Relaxed surfaces of HfPd6O8 (Fm-3m)

Miller indices refer to the conventional cell with roughly a = 9.6 Å. A slab's termination, or an adsorbate's site, needn't be the most stable one. Unless it was free, the lattice is the bulk crystal's, which may come from another functional.

A (111) slab (2 Hf, 16 O and 12 Pd atoms), relaxed in r2SCAN with the first 15 atoms held:
30
Lattice="6.7192 0 0 -3.3596 5.819 0 0 0 24.4925" pbc="T T F"
O 0 0 10.46
Pd 0 1.94 10.983
Pd -1.68 4.849 10.983
Pd 1.68 4.849 10.983
O 0 3.879 11.506
O 0 1.786 12.986
O -1.813 4.926 12.986
O 1.813 4.926 12.986
Pd 1.68 0.97 13.726
Pd 5.039 0.97 13.726
Hf 0 3.879 13.726
Pd 3.36 3.879 13.726
O 3.36 0.153 14.466
O 1.813 2.833 14.466
O 4.907 2.833 14.466
O 1.729 0.998 7.539
O 4.99 0.998 7.539
O 3.36 3.822 7.539
Pd 3.36 0.018 8.245
Pd 1.695 2.901 8.245
Pd 5.024 2.901 8.245
Hf 0 0 8.274
O 0 2.136 9.011
O -1.51 4.751 9.011
O 1.51 4.751 9.011
O 0 3.879 16.012
Pd 3.36 0.031 16.513
Pd 1.707 2.894 16.513
Pd 5.013 2.894 16.513
O 3.36 1.94 17.025

A (110) slab (4 Hf, 32 O and 24 Pd atoms), relaxed in r2SCAN:
60
Lattice="6.7192 0 0 0 9.5024 0 0 0 28.7039" pbc="T T F"
O 0 1.146 7.689
Pd 1.682 2.249 7.787
Pd 5.038 2.249 7.787
O 3.36 3.29 7.848
O 1.686 8.216 9.185
O 5.033 8.216 9.185
Pd 3.36 4.65 9.258
Pd 3.36 9.415 9.308
Hf 0 9.447 9.416
O 1.88 1.227 9.471
O 4.839 1.227 9.471
O 3.36 6.041 10.725
O 3.36 3.474 10.911
Pd 1.665 7.151 10.9
Pd 5.054 7.151 10.9
Pd 1.687 2.395 11.058
Pd 5.032 2.395 11.058
O 0 1.308 11.17
O 0 8.221 11.205
Hf 3.36 4.869 12.639
O 1.571 6.106 12.634
O 5.148 6.106 12.634
Pd 0 0.037 12.721
O 1.53 3.542 12.689
O 5.189 3.542 12.689
Pd 0 4.828 12.661
O 0 1.351 14.242
Pd 1.685 7.2 14.336
Pd 5.034 7.2 14.336
O 0 8.28 14.257
Pd 1.674 2.449 14.368
Pd 5.045 2.449 14.368
O 3.36 3.529 14.446
O 3.36 6.102 14.462
Pd 3.36 0.076 16.043
Pd 3.36 4.788 15.983
O 1.83 8.293 16.015
O 4.89 8.293 16.015
Hf 0 0.118 16.065
O 1.789 1.354 16.069
O 4.931 1.354 16.069
O 3.36 3.47 17.498
O 3.36 6.06 17.534
Pd 1.672 7.147 17.646
Pd 5.047 7.147 17.646
Pd 1.695 2.4 17.804
Pd 5.025 2.4 17.804
O 0 8.226 17.792
O 0 1.29 17.978
O 1.48 5.978 19.233
O 5.239 5.978 19.233
Hf 3.36 4.696 19.288
Pd 0 4.664 19.396
Pd 0 9.401 19.445
O 1.673 3.465 19.519
O 5.046 3.465 19.519
Pd 1.678 7 20.917
Pd 5.041 7 20.917
O 0 8.042 20.856
O 3.36 5.897 21.015

A (331) slab (5 Hf, 40 O and 30 Pd atoms), relaxed in r2SCAN with the first 32 atoms held:
75
Lattice="6.7192 0 0 3.3596 14.6442 0 0 0 27.492" pbc="T T F"
O 1.813 0.294 11.444
O 4.907 0.294 11.444
O 3.36 5.273 11.86
Pd 1.68 4.239 12.24
Pd 5.039 4.239 12.24
Pd 6.719 11.561 12.24
O 6.719 3.205 12.62
O 5.172 8.184 13.036
O 8.266 8.184 13.036
O 6.719 0.71 13.208
Hf 3.36 6.937 13.33
Pd 6.719 6.937 13.33
Pd 5.039 14.259 13.33
Pd 8.399 14.259 13.33
O 6.719 13.164 13.452
O 1.547 5.689 13.624
O 5.172 5.689 13.624
O 6.719 10.669 14.04
Pd 6.719 2.312 14.42
Pd 5.039 9.634 14.42
Pd 8.399 9.634 14.42
O 3.36 8.6 14.8
O 4.907 13.579 15.216
O 8.532 13.579 15.216
O 3.36 6.105 15.388
Pd 1.68 5.01 15.51
Pd 5.039 5.01 15.51
Pd 3.36 12.332 15.51
Hf 6.719 12.332 15.51
O 6.719 3.915 15.632
O 4.907 11.085 15.804
O 8.532 11.085 15.804
O 6.719 9.33 7.682
Pd 5.043 8.276 8.048
Pd 8.395 8.276 8.048
O 3.36 7.27 8.363
O 5.016 12.11 8.579
O 8.423 12.11 8.579
Pd 3.36 10.964 8.94
Hf 6.719 10.988 9.014
O 4.832 9.711 9.382
O 8.606 9.711 9.382
O 6.719 0.039 9.665
Pd 5.022 13.559 10.017
Pd 8.416 13.559 10.017
Pd 3.36 6.264 10.055
O 6.719 12.545 10.502
O 1.734 2.77 10.84
O 4.986 2.77 10.84
O 6.719 9.992 11.022
Pd 3.36 1.573 11.142
Hf 6.719 1.54 11.158
Pd 5.028 8.931 11.182
Pd 8.41 8.931 11.182
O 3.36 7.845 11.317
O 6.719 1.42 16.226
Pd 1.688 0.391 16.572
Pd 5.031 0.391 16.572
Pd 3.36 7.714 16.615
O 6.719 14.003 16.936
O 1.71 4.375 17.457
O 5.009 4.375 17.457
Hf 6.719 3.144 17.606
O 6.719 11.479 17.629
Pd 3.36 3.182 17.677
Pd 5.011 10.369 17.709
Pd 8.428 10.369 17.709
O 3.36 9.292 17.798
O 1.878 1.875 17.865
O 4.842 1.875 17.865
Pd 6.719 13.163 18.793
O 6.719 2.314 19.572
Pd 1.675 1.205 19.712
Pd 5.045 1.205 19.712
O 3.36 0.164 19.879

A (311) slab (8 Hf, 64 O and 48 Pd atoms), relaxed in r2SCAN with the first 42 atoms held:
120
Lattice="11.638 0 0 3.8793 12.8663 0 0 0 26.4603" pbc="T T F"
O 9.852 4.048 11.411
O 11.791 10.481 11.411
Pd 0.97 1.462 11.798
Pd 6.789 1.462 11.798
Pd 1.94 4.679 11.798
Hf 7.759 4.679 11.798
Pd 2.91 7.895 11.798
Pd 8.729 7.895 11.798
Pd 3.879 11.112 11.798
Hf 9.698 11.112 11.798
O 5.666 5.31 12.184
O 7.605 11.743 12.184
O 12.531 3.24 12.731
O 14.471 9.673 12.731
O 5.819 0.139 12.957
O 6.712 3.101 12.957
O 7.759 6.572 12.957
O 8.652 9.534 12.957
Pd 3.879 0.585 13.23
Pd 4.849 3.801 13.23
Pd 10.668 3.801 13.23
Pd 5.819 7.018 13.23
Pd 6.789 10.235 13.23
Pd 12.608 10.235 13.23
O 1.94 1.031 13.503
O 2.986 4.502 13.503
O 3.879 7.464 13.503
O 4.926 10.935 13.503
O 8.805 4.363 13.73
O 10.745 10.796 13.73
O 4.033 2.293 14.276
O 5.972 8.726 14.276
Hf 1.94 2.924 14.663
Pd 7.759 2.924 14.663
Pd 2.91 6.141 14.663
Pd 8.729 6.141 14.663
Hf 3.879 9.357 14.663
Pd 9.698 9.357 14.663
Pd 4.849 12.574 14.663
Pd 10.668 12.574 14.663
O 11.485 3.555 15.049
O 13.424 9.988 15.049
O 13.272 7.996 7.649
O 14.775 11.351 7.708
O 0.905 1.503 7.806
O 1.659 4.645 7.779
Pd 11.258 7.918 7.779
Pd 2.835 0.891 7.977
O 9.254 7.877 7.995
O 5.851 1.839 8.173
Pd 7.664 1.162 8.375
O 4.089 6.175 8.597
O 5.91 12.045 8.554
Hf 2.13 6.292 8.786
Pd 14.072 9.787 8.804
Hf 3.91 12.718 8.838
Pd 12.529 3.204 8.885
Pd 8.058 6.564 8.886
Pd 8.889 9.577 8.883
Pd 5.141 0.239 9.041
Pd 6.329 3.494 9.063
O 9.468 0.659 9.21
O 11.634 7.001 9.474
O 6.788 5.283 9.843
O 8.577 11.311 9.86
O 11.591 1.89 10.126
O 12.544 4.777 10.123
O 13.637 8.366 10.134
O 14.449 11.265 10.139
Pd 9.669 2.345 10.307
Pd 4.86 5.728 10.335
Pd 10.73 5.523 10.39
Pd 6.722 11.895 10.363
Pd 12.6 12.011 10.356
Pd 11.725 8.727 10.456
O 7.676 2.855 10.608
O 10.709 12.684 10.645
O 8.91 6.275 10.664
O 9.756 9.181 10.676
O 2.976 6.109 10.876
O 4.904 12.547 10.868
O 6.73 1.493 15.607
O 8.686 7.896 15.585
O 0.877 1.301 15.865
O 2.024 4.79 15.881
O 2.93 7.742 15.889
O 3.904 11.271 15.868
Pd 4.854 2.016 16.083
Pd 10.636 2.02 16.136
Pd 11.692 5.303 16.131
Pd 12.633 8.431 16.142
Pd 6.853 8.507 16.063
Pd 13.574 11.738 16.144
O 8.823 2.807 16.315
O 9.755 5.704 16.281
O 10.803 9.195 16.298
O 11.646 12.121 16.305
O 2.959 2.437 16.551
O 5.012 9.123 16.559
Pd 2.342 0.59 17.199
O 9.712 0.59 17.223
O 11.762 6.994 17.209
Pd 4.728 7.296 17.249
Pd 5.499 11.023 17.21
Pd 3.604 4.159 17.263
Hf 7.697 1.245 17.5
Pd 8.867 4.427 17.526
Pd 10.749 10.796 17.494
Hf 9.644 7.551 17.565
O 5.567 1.782 17.903
O 4.708 5.527 17.939
O 7.596 8.283 17.86
Pd 6.2 4.277 18.114
Pd 7.937 10.217 18.241
Pd 8.69 12.799 18.201
O 6.893 11.921 18.39
O 7.749 3.066 18.553
O 9.77 9.43 18.61
O 10.675 12.522 18.577
O 9.127 6.04 18.669

A (311) slab (8 Hf, 64 O and 48 Pd atoms), relaxed in r2SCAN with the first 42 atoms held:
120
Lattice="11.638 0 0 3.8793 12.8663 0 0 0 26.4603" pbc="T T F"
O 9.852 4.048 11.411
O 11.791 10.481 11.411
Pd 0.97 1.462 11.798
Pd 6.789 1.462 11.798
Pd 1.94 4.679 11.798
Hf 7.759 4.679 11.798
Pd 2.91 7.895 11.798
Pd 8.729 7.895 11.798
Pd 3.879 11.112 11.798
Hf 9.698 11.112 11.798
O 5.666 5.31 12.184
O 7.605 11.743 12.184
O 12.531 3.24 12.731
O 14.471 9.673 12.731
O 5.819 0.139 12.957
O 6.712 3.101 12.957
O 7.759 6.572 12.957
O 8.652 9.534 12.957
Pd 3.879 0.585 13.23
Pd 4.849 3.801 13.23
Pd 10.668 3.801 13.23
Pd 5.819 7.018 13.23
Pd 6.789 10.235 13.23
Pd 12.608 10.235 13.23
O 1.94 1.031 13.503
O 2.986 4.502 13.503
O 3.879 7.464 13.503
O 4.926 10.935 13.503
O 8.805 4.363 13.73
O 10.745 10.796 13.73
O 4.033 2.293 14.276
O 5.972 8.726 14.276
Hf 1.94 2.924 14.663
Pd 7.759 2.924 14.663
Pd 2.91 6.141 14.663
Pd 8.729 6.141 14.663
Hf 3.879 9.357 14.663
Pd 9.698 9.357 14.663
Pd 4.849 12.574 14.663
Pd 10.668 12.574 14.663
O 11.485 3.555 15.049
O 13.424 9.988 15.049
O 13.271 7.995 7.65
O 14.763 11.342 7.701
O 0.848 1.508 7.788
O 1.657 4.642 7.781
Pd 11.256 7.92 7.778
O 9.252 7.88 7.995
Pd 2.787 0.957 8.105
O 5.859 1.842 8.165
Pd 7.667 1.162 8.373
O 4.09 6.179 8.599
O 5.901 12.058 8.561
Hf 2.128 6.289 8.785
Pd 14.07 9.785 8.804
Hf 3.894 12.721 8.827
Pd 12.513 3.205 8.886
Pd 8.056 6.568 8.887
Pd 8.885 9.58 8.884
Pd 5.138 0.243 9.028
Pd 6.331 3.496 9.058
O 9.469 0.657 9.213
O 11.632 7.001 9.472
O 6.787 5.284 9.843
O 8.576 11.316 9.858
O 11.588 1.889 10.131
O 12.543 4.777 10.126
O 13.636 8.363 10.134
O 14.45 11.262 10.137
Pd 9.668 2.345 10.309
Pd 4.86 5.729 10.336
Pd 10.728 5.524 10.388
Pd 6.718 11.898 10.363
Pd 12.601 12.01 10.36
Pd 11.724 8.726 10.455
O 7.675 2.856 10.608
O 10.712 12.684 10.648
O 8.909 6.275 10.663
O 9.755 9.182 10.676
O 2.975 6.109 10.876
O 4.9 12.548 10.869
O 6.729 1.494 15.607
O 8.684 7.896 15.587
O 0.874 1.303 15.862
O 2.022 4.792 15.881
O 2.929 7.742 15.886
O 3.902 11.27 15.865
Pd 4.853 2.02 16.084
Pd 10.633 2.022 16.134
Pd 11.693 5.304 16.129
Pd 12.635 8.429 16.138
Pd 6.849 8.506 16.064
Pd 13.575 11.74 16.139
O 8.822 2.809 16.315
O 9.755 5.705 16.28
O 10.806 9.196 16.297
O 11.647 12.122 16.306
O 2.957 2.439 16.551
O 5.008 9.122 16.561
Pd 2.337 0.593 17.203
O 9.712 0.591 17.22
O 11.764 6.993 17.199
Pd 4.729 7.293 17.249
Pd 5.493 11.024 17.213
Pd 3.602 4.159 17.267
Hf 7.692 1.237 17.501
Pd 8.869 4.427 17.525
Pd 10.744 10.799 17.492
Hf 9.636 7.56 17.566
O 5.567 1.796 17.906
O 4.713 5.523 17.94
O 7.594 8.288 17.862
Pd 6.202 4.269 18.116
Pd 7.928 10.224 18.23
Pd 8.671 12.822 18.206
O 6.88 11.927 18.399
O 7.755 3.065 18.554
O 9.762 9.437 18.606
O 10.662 12.526 18.573
O 9.124 6.043 18.666
